Relaxed structures from a DFT study of interstitial H in amorphous InGaZnO4 of low density (4.75 g/cm³)

They can include metastable forms and reference structures, such as a clean host or a free molecule. Learned potentials proposed many of the starting structures, and made any amorphous part.

A periodic cell (24 Ga, 1 H, 24 In, 96 O and 24 Zn atoms, charge +1), relaxed in r2SCAN:
169
Lattice="13.9776 0 0 0 13.9776 0 0 0 13.9776" pbc="T T T"
In 5.845 4.106 0.059
O 2.172 1.25 0.176
O 12.809 3.051 0.243
In 0.517 4.444 0.186
O 13.234 0.312 0.302
Zn 4.077 0.588 0.261
O 10.522 12.667 0.273
O 13.327 10.298 0.351
O 2.286 5.758 0.469
O 10.744 5.368 0.758
Ga 10.638 7.827 0.849
O 10.24 9.676 0.805
Ga 8.913 5.599 1.033
O 8.797 7.438 0.975
O 7.516 11.538 1.123
In 11.612 11.104 1.243
In 5.218 7.517 1.352
Ga 12.903 1.677 1.549
Zn 10.915 3.625 1.546
In 8.319 9.514 1.484
O 3.315 8.381 1.629
O 6.255 9.246 1.552
Ga 2.013 7.05 1.71
In 0.746 12.043 1.66
O 0.269 7.668 1.752
O 4.167 11.47 1.952
O 4.399 0.698 2.069
Zn 1.947 1.324 2.125
O 5.75 3.603 2.086
Ga 5.965 11.053 2.054
O 0.219 4.753 2.211
O 12.816 12.511 2.344
O 2.847 3.046 2.417
O 11.437 7.499 2.478
Ga 3.142 9.998 2.578
O 1.345 10.304 2.581
O 11.615 2.342 2.727
O 8.665 4.87 2.731
O 0.217 1.745 2.788
Ga 4.559 2.415 2.856
O 1.795 13.421 2.9
In 13 6.231 3.108
O 5.534 6.43 3.096
Zn 3.757 13.123 3.088
Ga 1.765 4.269 3.239
Zn 13.891 9.13 3.164
Zn 6.78 4.742 3.255
O 2.347 6.145 3.291
O 12.131 10.157 3.342
O 8.978 9.692 3.463
O 6.255 11.068 3.894
Ga 12.571 11.833 4.047
Ga 3.999 6.049 4.127
In 10.795 8.673 4.116
O 3.713 9.783 4.269
In 13.062 2.627 4.402
O 11.974 4.91 4.401
In 9.875 5.06 4.439
O 13.37 7.764 4.539
O 4.974 2.092 4.574
Zn 0.808 13.639 4.554
O 0.811 3.824 4.725
Ga 7.713 10.254 4.663
O 3.537 4.442 4.846
O 11.116 12.679 4.781
O 9.828 7.027 5.008
O 0.104 11.809 5.04
O 3.924 13.033 4.982
Zn 6.308 7.099 5.143
O 6.663 5.116 5.179
H 11.306 13.477 5.309
In 4.708 11.185 5.436
O 13.702 0.837 5.492
Zn 5.151 3.685 5.608
O 4.434 7.038 5.577
O 7.221 8.714 5.627
Zn 3.339 8.522 5.659
O 8.282 11.639 5.737
Zn 4.824 0.568 5.761
O 9.303 3.765 5.913
Zn 1.988 4.479 6.037
O 10.41 9.55 6.043
Zn 10.159 11.501 5.976
O 6.717 0.479 6.207
O 12.164 2.959 6.31
Zn 12.341 4.877 6.42
Zn 0.39 10.575 6.425
O 1.629 8.807 6.464
In 13.955 7.552 6.563
In 8.933 8.04 6.6
Ga 7.361 12.839 6.763
O 0.241 5.522 6.924
In 7.633 4.432 6.983
O 10.823 0.635 7.137
Zn 10.289 2.541 7.052
O 4.068 9.787 7.076
O 5.862 11.817 7.116
In 12.862 1.232 7.386
O 5.768 3.52 7.445
O 13.134 9.274 7.39
O 8.351 6.251 7.607
O 4.434 1.251 7.689
O 2.542 4.354 7.849
O 10.696 11.783 7.794
O 11.549 5.717 7.994
O 1.413 11.094 7.986
In 6.743 1.448 8.058
Ga 2.524 9.551 8.101
Zn 3.943 3.148 8.205
In 11.224 9.778 8.156
O 8.188 13.585 8.239
Ga 10.019 13.436 8.324
O 8.254 2.883 8.378
Ga 0.81 4.394 8.421
Zn 4.902 11.018 8.435
O 0.214 2.623 8.492
O 9.925 8.183 8.49
Ga 9.9 6.319 8.639
O 13.523 13.909 8.921
O 10.958 2.814 9.042
O 1.526 8.588 9.332
Ga 4.12 0.738 9.449
Zn 0.049 9.856 9.361
O 2.664 13.616 9.423
Ga 2.143 11.896 9.522
O 3.538 10.675 9.612
In 1.101 1.131 9.675
In 11.977 4.477 9.743
Ga 9.338 3.334 9.803
O 13.955 5.16 9.846
O 12.283 10.447 9.817
O 5.897 0.81 9.946
O 3.108 2.241 9.985
O 9.771 5.145 10.038
In 12.463 12.519 10.091
O 10.562 13.455 10.066
O 0.699 11.551 10.559
Zn 1.963 8.095 11.097
O 8.807 2.428 11.318
Zn 9.627 0.51 11.375
Zn 0.919 5.436 11.475
O 2.649 6.421 11.585
O 1.141 1.006 11.703
O 11.734 4.198 11.828
In 6.449 0.852 11.95
O 11.352 1.018 12.233
In 2.86 2.348 12.167
O 12.684 12.427 12.178
O 0.876 9.042 12.348
O 4.418 0.752 12.443
O 1.43 3.831 12.446
O 8.142 13.733 12.449
In 0.265 11.039 12.523
O 4.176 3.894 12.816
Ga 11.555 2.711 12.855
Ga 3.451 5.599 13.014
Zn 11.76 5.73 12.996
O 13.747 6.075 13.028
Ga 8.502 3.059 13.081
Ga 0.894 0.218 13.298
O 6.825 2.35 13.32
O 11.608 7.648 13.314
Ga 11.797 13.568 13.277
In 13.6 8.139 13.718
O 1.351 12.439 13.698
O 7.893 4.721 13.764
O 5.089 6.163 13.831
O 10.042 2.728 13.973
Zn 8.579 12.682 13.973

A periodic cell (24 Ga, 1 H, 24 In, 96 O and 24 Zn atoms, charge +1), relaxed in HSE06:
169
Lattice="13.9776 0 0 0 13.9776 0 0 0 13.9776" pbc="T T T"
In 5.838 4.107 0.051
O 2.17 1.232 0.183
O 12.798 3.07 0.23
In 0.495 4.478 0.172
O 13.227 0.335 0.308
Zn 4.056 0.56 0.265
O 13.292 10.269 0.3
O 10.534 12.644 0.254
O 2.269 5.78 0.442
O 10.73 5.37 0.759
O 10.235 9.663 0.84
Ga 10.641 7.815 0.863
Ga 8.906 5.6 1.032
O 8.8 7.436 0.982
O 7.505 11.523 1.113
In 11.621 11.085 1.213
In 5.206 7.511 1.339
Ga 12.906 1.716 1.54
O 6.247 9.235 1.513
In 8.306 9.505 1.464
Zn 10.87 3.615 1.558
Ga 2.005 7.05 1.702
O 0.267 7.665 1.716
O 3.32 8.375 1.664
In 0.764 12.072 1.681
O 4.168 11.465 1.95
Ga 5.958 11.032 2.043
O 4.407 0.698 2.071
Zn 1.95 1.329 2.135
O 5.758 3.595 2.069
O 0.217 4.778 2.194
O 12.823 12.461 2.331
O 2.857 3.043 2.44
O 11.44 7.494 2.496
O 1.333 10.306 2.535
Ga 3.128 10.007 2.58
O 11.629 2.355 2.737
O 8.685 4.859 2.732
O 0.22 1.775 2.772
Ga 4.573 2.414 2.852
O 1.801 13.426 2.925
In 12.998 6.226 3.128
O 5.537 6.413 3.064
Zn 13.882 9.11 3.129
Zn 3.771 13.128 3.097
Ga 1.753 4.271 3.219
Zn 6.791 4.737 3.245
O 2.365 6.123 3.259
O 12.123 10.126 3.343
O 8.929 9.685 3.446
O 6.22 11.028 3.887
Ga 12.574 11.793 4.034
Ga 4.009 6.044 4.1
In 10.726 8.688 4.08
O 3.633 9.862 4.297
In 13.088 2.6 4.411
O 11.945 4.942 4.415
In 9.86 5.072 4.459
O 13.483 7.724 4.523
O 4.998 2.11 4.568
Zn 0.839 13.588 4.609
O 0.805 3.838 4.709
Ga 7.689 10.256 4.665
O 11.133 12.655 4.77
O 3.55 4.462 4.86
O 9.791 7.041 4.989
O 0.096 11.78 5.044
O 3.935 13.05 4.995
O 6.684 5.123 5.177
Zn 6.314 7.098 5.159
H 11.326 13.457 5.28
In 4.701 11.207 5.45
O 13.733 0.828 5.502
O 4.434 7.069 5.521
Zn 5.163 3.701 5.607
O 7.232 8.719 5.643
Zn 3.346 8.55 5.656
O 8.265 11.672 5.691
Zn 4.83 0.598 5.769
O 9.305 3.783 5.937
Zn 1.993 4.483 6.026
O 10.402 9.549 6.017
Zn 10.134 11.5 5.962
O 6.714 0.491 6.239
O 12.191 2.946 6.302
Zn 12.337 4.872 6.424
Zn 0.412 10.558 6.445
O 1.647 8.797 6.501
In 0.007 7.548 6.551
In 8.941 8.048 6.6
Ga 7.363 12.847 6.765
O 0.228 5.524 6.935
In 7.631 4.443 6.997
Zn 10.319 2.547 7.052
O 4.082 9.787 7.089
O 5.878 11.806 7.112
O 10.851 0.635 7.163
In 12.887 1.213 7.382
O 5.766 3.549 7.448
O 13.135 9.249 7.378
O 8.349 6.265 7.605
O 4.443 1.275 7.712
O 2.524 4.343 7.846
O 10.656 11.762 7.782
O 11.527 5.711 8.006
O 1.436 11.091 8.006
In 6.735 1.459 8.075
Ga 2.546 9.549 8.12
In 11.239 9.783 8.137
Zn 3.951 3.177 8.237
O 8.201 13.587 8.231
Ga 10.028 13.426 8.326
O 8.21 2.907 8.407
Ga 0.795 4.364 8.41
Zn 4.956 10.971 8.447
O 0.249 2.577 8.47
O 9.934 8.199 8.475
Ga 9.89 6.336 8.645
O 13.522 13.902 8.938
O 10.93 2.851 9.039
O 1.551 8.601 9.354
Zn 0.072 9.869 9.366
O 2.673 13.614 9.435
Ga 4.12 0.747 9.459
Ga 2.173 11.888 9.544
O 3.573 10.68 9.623
In 1.104 1.111 9.686
Ga 9.315 3.359 9.807
In 11.945 4.497 9.752
O 13.938 5.098 9.844
O 12.299 10.474 9.781
O 5.897 0.805 9.955
O 3.111 2.238 10.007
O 9.745 5.17 10.046
In 12.465 12.525 10.107
O 10.565 13.443 10.069
O 0.735 11.534 10.582
Zn 1.998 8.108 11.118
O 8.824 2.443 11.323
Zn 9.619 0.508 11.375
Zn 0.923 5.413 11.459
O 2.651 6.406 11.569
O 1.146 1.01 11.71
O 11.697 4.197 11.824
In 6.434 0.842 11.958
In 2.858 2.347 12.176
O 12.72 12.453 12.178
O 11.329 1.019 12.259
O 0.897 9.044 12.366
O 8.12 13.728 12.445
O 4.417 0.748 12.451
O 1.439 3.83 12.471
In 0.281 11.037 12.535
O 4.174 3.889 12.821
Ga 11.531 2.718 12.859
Ga 3.444 5.59 13.003
Zn 11.737 5.733 12.993
O 13.728 6.075 12.996
Ga 8.49 3.07 13.073
Ga 0.882 0.222 13.301
O 6.814 2.364 13.288
O 11.603 7.65 13.326
Ga 11.806 13.571 13.281
In 13.594 8.133 13.693
O 1.331 12.445 13.718
O 7.879 4.723 13.771
O 5.077 6.161 13.826
O 10.02 2.735 13.976
Zn 8.581 12.674 13.966

A periodic cell (24 Ga, 24 In, 96 O and 24 Zn atoms), relaxed in r2SCAN:
168
Lattice="13.9776 0 0 0 13.9776 0 0 0 13.9776" pbc="T T T"
In 5.887 4.074 0.026
O 2.139 1.381 0.178
In 0.571 4.397 0.219
O 13.268 10.25 0.212
O 13.237 0.358 0.331
Zn 3.973 0.601 0.314
O 12.802 3.055 0.282
O 10.523 12.672 0.269
O 2.348 5.714 0.514
O 10.726 5.295 0.71
O 10.208 9.638 0.701
Ga 10.637 7.806 0.828
O 8.791 7.405 0.905
Ga 8.909 5.576 0.956
O 7.561 11.509 1.133
In 11.611 11.049 1.153
In 5.247 7.472 1.362
Zn 10.879 3.569 1.51
O 6.285 9.203 1.491
In 8.34 9.467 1.477
Ga 12.891 1.694 1.616
In 0.818 12.095 1.645
Ga 2.023 7.012 1.75
O 3.356 8.312 1.66
O 0.29 7.654 1.818
O 4.236 11.422 1.883
O 4.658 0.723 2.02
Ga 6.002 11.003 2.02
O 5.762 3.648 2.062
Zn 1.879 1.329 2.223
O 0.25 4.727 2.235
O 1.378 10.227 2.284
O 12.852 12.426 2.27
O 2.865 2.991 2.513
O 11.323 7.317 2.477
Ga 3.158 10 2.491
O 2.052 13.449 2.477
O 8.632 4.889 2.665
O 11.547 2.334 2.763
Ga 4.627 2.399 2.834
O 0.164 1.818 2.881
Zn 3.851 13.159 2.998
In 13.047 6.267 3.079
O 5.525 6.429 3.135
O 12.021 10.018 3.085
Ga 1.748 4.212 3.298
Zn 6.78 4.754 3.278
O 2.334 6.096 3.338
Zn 0.02 9.275 3.368
O 8.976 9.581 3.472
O 6.251 10.929 3.869
Ga 12.584 11.623 3.906
In 10.847 8.597 4.103
Ga 3.986 6.029 4.164
O 3.573 9.845 4.246
In 9.939 5.062 4.289
O 12.036 4.917 4.389
In 13.007 2.673 4.511
O 5.104 2.152 4.557
O 13.283 7.778 4.576
Ga 7.722 10.189 4.657
O 0.039 10.894 4.715
O 11.207 12.471 4.704
O 0.807 3.79 4.807
O 3.54 4.441 4.938
O 4.156 13.063 4.862
O 9.894 6.959 5.053
Zn 6.269 7.127 5.145
O 6.599 5.152 5.204
In 4.695 11.175 5.375
O 9.093 3.698 5.576
O 4.401 7.083 5.574
Zn 3.283 8.554 5.617
Zn 4.931 0.602 5.692
Zn 5.168 3.694 5.655
O 7.243 8.68 5.671
O 8.279 11.609 5.707
Zn 11.809 13.903 5.657
O 13.27 1.004 5.844
Zn 10.163 11.411 5.875
Zn 1.98 4.498 6.094
O 10.443 9.482 6.052
O 6.823 0.506 6.199
O 11.857 3.143 6.384
Zn 12.303 4.993 6.437
O 1.626 8.705 6.543
Zn 0.39 10.491 6.458
In 13.894 7.544 6.593
In 8.966 7.995 6.601
Zn 9.998 2.439 6.667
Ga 7.351 12.813 6.729
In 7.668 4.439 6.912
O 0.254 5.526 6.953
O 10.653 0.651 7.139
O 4.037 9.806 7.051
O 5.845 11.818 7.064
O 5.863 3.504 7.508
O 13.122 9.214 7.526
O 8.427 6.194 7.617
O 4.484 1.277 7.656
O 10.678 11.791 7.708
In 12.579 1.691 7.813
O 2.603 4.425 7.902
O 1.396 11.088 7.955
In 6.785 1.446 8.065
O 11.636 5.83 8.066
Ga 2.516 9.539 8.107
O 8.498 2.8 8.2
Zn 3.978 3.17 8.224
In 11.203 9.791 8.174
Ga 9.924 13.349 8.344
O 8.108 13.494 8.284
Zn 4.87 11.054 8.385
Ga 0.89 4.563 8.513
O 9.89 8.195 8.532
O 0.226 2.829 8.662
Ga 9.949 6.332 8.676
O 13.409 0.13 9.015
O 11.257 2.759 9.228
O 2.642 13.646 9.348
Ga 4.124 0.742 9.401
O 1.544 8.636 9.392
Zn 0.017 9.851 9.396
Ga 2.12 11.923 9.478
O 3.53 10.728 9.59
In 1.114 1.186 9.676
Ga 9.521 3.239 9.704
In 12.095 4.578 9.818
O 12.252 10.523 9.813
O 5.895 0.817 9.941
O 0.048 5.397 9.896
O 3.131 2.248 9.965
O 9.86 5.061 9.995
O 10.537 13.461 10.043
In 12.482 12.589 10.124
O 0.669 11.606 10.516
Zn 2.018 8.117 11.133
O 8.871 2.407 11.213
Zn 9.63 0.495 11.398
Zn 0.967 5.513 11.558
O 2.723 6.452 11.626
O 1.159 1.019 11.7
O 11.832 4.212 11.866
In 6.393 0.78 11.974
O 11.38 1.004 12.217
In 2.865 2.355 12.174
O 12.664 12.434 12.192
O 1.43 3.845 12.428
O 0.913 9.052 12.351
O 8.128 13.705 12.44
O 4.378 0.726 12.473
In 0.272 11.052 12.494
Ga 11.6 2.697 12.846
O 4.197 3.889 12.805
Ga 8.533 3.054 12.967
Ga 3.502 5.6 13.045
Zn 11.838 5.714 13.062
O 13.817 6.086 13.123
O 6.858 2.35 13.219
Ga 0.908 0.266 13.322
O 11.657 7.619 13.332
Ga 11.819 13.583 13.311
O 1.33 12.474 13.62
O 7.917 4.705 13.661
O 5.155 6.141 13.821
In 13.645 8.166 13.769
O 10.041 2.686 13.904
Zn 8.59 12.662 13.971

A periodic cell (24 Ga, 24 In, 96 O and 24 Zn atoms), relaxed in HSE06:
168
Lattice="13.9776 0 0 0 13.9776 0 0 0 13.9776" pbc="T T T"
In 5.882 4.077 0.016
O 2.15 1.353 0.182
In 0.547 4.432 0.207
O 13.228 10.218 0.167
O 13.234 0.377 0.337
Zn 3.972 0.568 0.316
O 12.794 3.069 0.268
O 10.535 12.648 0.262
O 2.329 5.736 0.489
O 10.718 5.293 0.714
O 10.198 9.634 0.719
Ga 10.636 7.805 0.825
O 8.794 7.403 0.906
Ga 8.908 5.576 0.956
In 11.619 11.027 1.144
O 7.54 11.493 1.115
In 5.228 7.468 1.354
In 8.321 9.462 1.444
Zn 10.842 3.555 1.518
O 6.274 9.19 1.457
Ga 12.896 1.727 1.608
Ga 2.013 7.009 1.746
O 3.354 8.306 1.698
In 0.837 12.111 1.682
O 0.283 7.641 1.782
O 4.228 11.411 1.884
O 4.666 0.718 2.02
O 5.775 3.634 2.042
Ga 5.989 10.982 2.009
Zn 1.887 1.332 2.229
O 0.243 4.75 2.22
O 1.368 10.232 2.283
O 12.861 12.389 2.259
O 2.877 2.99 2.531
O 11.331 7.337 2.476
Ga 3.145 10.002 2.507
O 2.058 13.455 2.515
O 8.658 4.876 2.667
O 11.562 2.339 2.769
Ga 4.641 2.395 2.828
O 0.173 1.853 2.865
Zn 3.864 13.162 3.011
In 13.043 6.279 3.085
O 5.529 6.409 3.104
O 12.001 10.015 3.096
Ga 1.73 4.207 3.275
Zn 6.793 4.745 3.262
O 2.352 6.068 3.31
Zn 0.016 9.28 3.385
O 8.923 9.587 3.442
O 6.216 10.9 3.86
Ga 12.572 11.617 3.905
Ga 3.997 6.018 4.141
In 10.763 8.622 4.055
In 9.931 5.08 4.309
O 3.529 9.896 4.271
O 12.013 4.951 4.393
O 5.123 2.162 4.549
In 13.03 2.65 4.518
O 13.394 7.746 4.565
Ga 7.695 10.194 4.652
O 0.022 10.902 4.727
O 11.205 12.47 4.699
O 0.806 3.798 4.795
O 4.167 13.07 4.878
O 3.564 4.455 4.956
O 9.846 6.986 5.018
Zn 6.277 7.122 5.148
O 6.623 5.153 5.197
In 4.69 11.19 5.387
O 4.405 7.103 5.523
O 9.125 3.739 5.629
Zn 3.299 8.572 5.624
Zn 4.931 0.623 5.698
Zn 5.188 3.701 5.652
O 7.253 8.683 5.674
O 8.259 11.634 5.665
Zn 11.763 13.913 5.664
O 13.261 0.98 5.831
Zn 10.137 11.412 5.857
O 10.433 9.482 6.021
Zn 1.995 4.492 6.082
O 6.814 0.51 6.229
O 11.899 3.129 6.373
Zn 12.309 4.987 6.438
Zn 0.415 10.492 6.463
In 13.935 7.547 6.58
In 8.971 8.005 6.597
O 1.649 8.71 6.569
Zn 10.03 2.473 6.724
Ga 7.348 12.815 6.733
In 7.667 4.456 6.925
O 0.247 5.534 6.961
O 4.052 9.801 7.069
O 5.859 11.798 7.062
O 10.664 0.654 7.166
O 5.873 3.519 7.513
O 13.128 9.198 7.51
O 8.419 6.216 7.618
O 4.486 1.301 7.677
O 10.641 11.772 7.694
In 12.608 1.675 7.803
O 2.592 4.418 7.9
O 1.414 11.086 7.976
In 6.779 1.458 8.074
O 11.608 5.815 8.068
Ga 2.534 9.54 8.126
In 11.219 9.796 8.149
O 8.48 2.811 8.217
Zn 3.985 3.192 8.257
O 8.116 13.489 8.278
Zn 4.92 11.004 8.402
Ga 9.927 13.335 8.352
Ga 0.877 4.533 8.497
O 9.903 8.211 8.512
O 0.264 2.78 8.63
Ga 9.937 6.347 8.679
O 13.407 0.129 9.041
O 11.242 2.79 9.179
Ga 4.125 0.751 9.411
O 1.566 8.646 9.41
Zn 0.037 9.865 9.383
O 2.651 13.644 9.368
Ga 2.144 11.914 9.503
O 3.56 10.732 9.604
In 1.12 1.167 9.693
Ga 9.514 3.254 9.708
In 12.064 4.589 9.816
O 12.267 10.547 9.772
O 5.899 0.819 9.944
O 0.032 5.331 9.891
O 3.135 2.243 9.992
O 9.836 5.078 9.996
O 10.539 13.441 10.05
In 12.484 12.591 10.143
O 0.698 11.587 10.543
O 8.894 2.416 11.217
Zn 2.048 8.135 11.154
Zn 9.625 0.485 11.403
Zn 0.974 5.486 11.541
O 2.721 6.441 11.613
O 1.164 1.019 11.712
O 11.791 4.201 11.852
In 6.387 0.775 11.975
O 11.36 0.998 12.246
In 2.866 2.349 12.192
O 12.699 12.454 12.197
O 0.942 9.054 12.385
O 8.108 13.701 12.44
O 4.388 0.719 12.478
O 1.442 3.84 12.457
In 0.288 11.047 12.514
O 4.195 3.885 12.81
Ga 11.579 2.698 12.85
Ga 8.524 3.066 12.957
Ga 3.493 5.593 13.036
Zn 11.812 5.708 13.052
O 13.794 6.082 13.085
O 6.848 2.368 13.179
Ga 0.902 0.261 13.329
O 11.649 7.615 13.33
Ga 11.83 13.578 13.323
O 7.907 4.707 13.669
In 13.638 8.153 13.748
O 1.312 12.471 13.655
O 5.139 6.141 13.821
O 10.02 2.692 13.905
Zn 8.594 12.653 13.969

A periodic cell (24 Ga, 1 H, 24 In, 96 O and 24 Zn atoms, charge +1), relaxed in r2SCAN:
169
Lattice="13.9776 0 0 0 13.9776 0 0 0 13.9776" pbc="T T T"
In 5.872 4.119 0.024
O 2.133 1.394 0.19
In 0.56 4.395 0.221
O 13.225 0.365 0.304
Zn 3.98 0.626 0.317
O 12.789 3.061 0.279
O 13.369 10.268 0.328
O 10.517 12.693 0.282
O 2.329 5.718 0.513
O 10.719 5.366 0.753
Ga 10.65 7.846 0.834
O 10.26 9.688 0.804
O 8.807 7.47 0.91
Ga 8.888 5.633 0.963
O 7.527 11.523 1.103
In 11.653 11.108 1.181
In 5.204 7.525 1.398
Zn 10.879 3.609 1.485
In 8.341 9.522 1.487
Ga 12.864 1.679 1.6
O 6.284 9.223 1.585
Ga 2.017 7.008 1.749
O 3.29 8.365 1.663
In 0.822 12.081 1.655
O 0.282 7.657 1.767
O 4.195 11.425 1.916
O 4.642 0.727 2.031
Ga 5.979 11.038 2.041
O 5.727 3.668 2.055
Zn 1.852 1.331 2.223
O 0.233 4.707 2.249
O 12.864 12.483 2.269
O 2.836 2.985 2.514
O 11.399 7.436 2.472
O 2.023 13.453 2.51
Ga 3.15 10.01 2.589
O 11.532 2.368 2.736
O 8.588 4.965 2.673
O 1.355 10.346 2.665
Ga 4.609 2.407 2.836
O 0.11 1.734 2.907
Zn 3.83 13.176 3.017
In 13.023 6.238 3.079
Zn 13.907 9.136 3.142
O 5.458 6.455 3.163
Ga 1.746 4.21 3.324
Zn 6.732 4.78 3.268
O 12.166 10.119 3.256
O 2.287 6.112 3.351
O 8.983 9.665 3.485
O 6.274 11.069 3.882
Ga 12.482 11.85 3.953
In 10.852 8.675 4.102
Ga 3.932 6.041 4.194
In 9.895 5.121 4.291
O 3.766 9.77 4.265
In 12.945 2.689 4.439
O 11.993 4.915 4.387
O 13.323 7.772 4.534
O 5.087 2.159 4.56
O 11.001 12.708 4.58
Ga 7.677 10.203 4.656
O 0.78 3.735 4.81
O 3.494 4.423 4.915
O 4.095 13.081 4.891
O 9.912 7.026 5.03
O 6.59 5.146 5.201
Zn 6.211 7.113 5.164
In 4.708 11.218 5.416
O 13.484 11.954 5.466
O 9.143 3.722 5.595
O 4.344 7.036 5.648
O 7.194 8.672 5.627
H 0.165 0.419 5.683
Zn 4.92 0.612 5.704
Zn 5.148 3.706 5.651
Zn 3.301 8.564 5.664
Zn 10.074 11.508 5.677
O 13.31 0.877 5.86
O 8.193 11.507 5.87
O 10.387 9.585 6.009
Zn 1.949 4.471 6.099
O 6.811 0.509 6.221
Zn 12.025 13.329 6.158
O 11.958 3.061 6.327
Zn 12.317 4.96 6.423
O 1.567 8.898 6.415
Zn 0.295 10.603 6.446
Zn 10.033 2.383 6.569
In 13.94 7.58 6.55
In 8.934 8.046 6.564
Ga 7.315 12.819 6.789
In 7.675 4.443 6.909
O 0.261 5.557 6.932
O 4.027 9.827 7.082
O 5.759 11.911 7.144
O 10.758 0.694 7.191
O 13.1 9.232 7.444
O 5.859 3.525 7.503
O 10.86 11.98 7.502
O 8.427 6.225 7.564
O 4.466 1.307 7.658
In 12.543 1.743 7.917
O 2.592 4.444 7.9
O 11.624 5.81 8.02
In 11.198 9.886 8.032
O 1.36 11.14 7.984
In 6.777 1.483 8.068
Ga 2.469 9.607 8.08
O 8.503 2.812 8.185
Zn 3.974 3.196 8.23
Ga 9.951 13.394 8.331
O 8.142 13.515 8.293
O 9.921 8.242 8.448
Ga 0.881 4.594 8.514
Zn 4.832 11.062 8.45
O 0.247 2.841 8.645
Ga 9.949 6.377 8.616
O 13.423 0.146 9.005
O 11.258 2.83 9.255
O 1.483 8.626 9.301
Zn 13.954 9.879 9.338
Ga 4.126 0.76 9.401
O 2.645 13.661 9.361
Ga 2.092 11.947 9.509
O 3.473 10.717 9.63
In 1.133 1.21 9.684
Ga 9.504 3.293 9.687
O 12.213 10.574 9.705
In 12.062 4.665 9.838
O 5.897 0.837 9.937
O 0.037 5.427 9.893
O 3.131 2.267 9.973
O 9.842 5.124 9.963
O 10.539 13.449 10.041
In 12.495 12.606 10.138
O 0.626 11.637 10.534
Zn 1.974 8.136 11.05
O 8.878 2.45 11.201
Zn 9.621 0.52 11.377
Zn 0.953 5.519 11.564
O 2.68 6.5 11.639
O 1.164 1.019 11.704
O 11.8 4.251 11.874
In 6.394 0.817 11.973
O 11.376 1.02 12.198
In 2.866 2.383 12.18
O 12.609 12.386 12.213
O 0.846 9.066 12.276
O 1.4 3.844 12.421
O 8.13 13.748 12.444
O 4.379 0.768 12.479
In 0.263 11.068 12.51
Ga 11.592 2.716 12.827
O 4.182 3.942 12.797
Ga 8.524 3.106 12.951
Ga 3.493 5.652 13.044
Zn 11.807 5.742 13.076
O 13.79 6.084 13.129
O 6.848 2.407 13.197
Ga 0.913 0.277 13.329
O 11.64 7.662 13.315
Ga 11.798 13.596 13.297
O 1.331 12.479 13.636
O 7.907 4.754 13.669
In 13.636 8.163 13.715
O 10.036 2.741 13.884
O 5.127 6.194 13.853
Zn 8.582 12.694 13.975
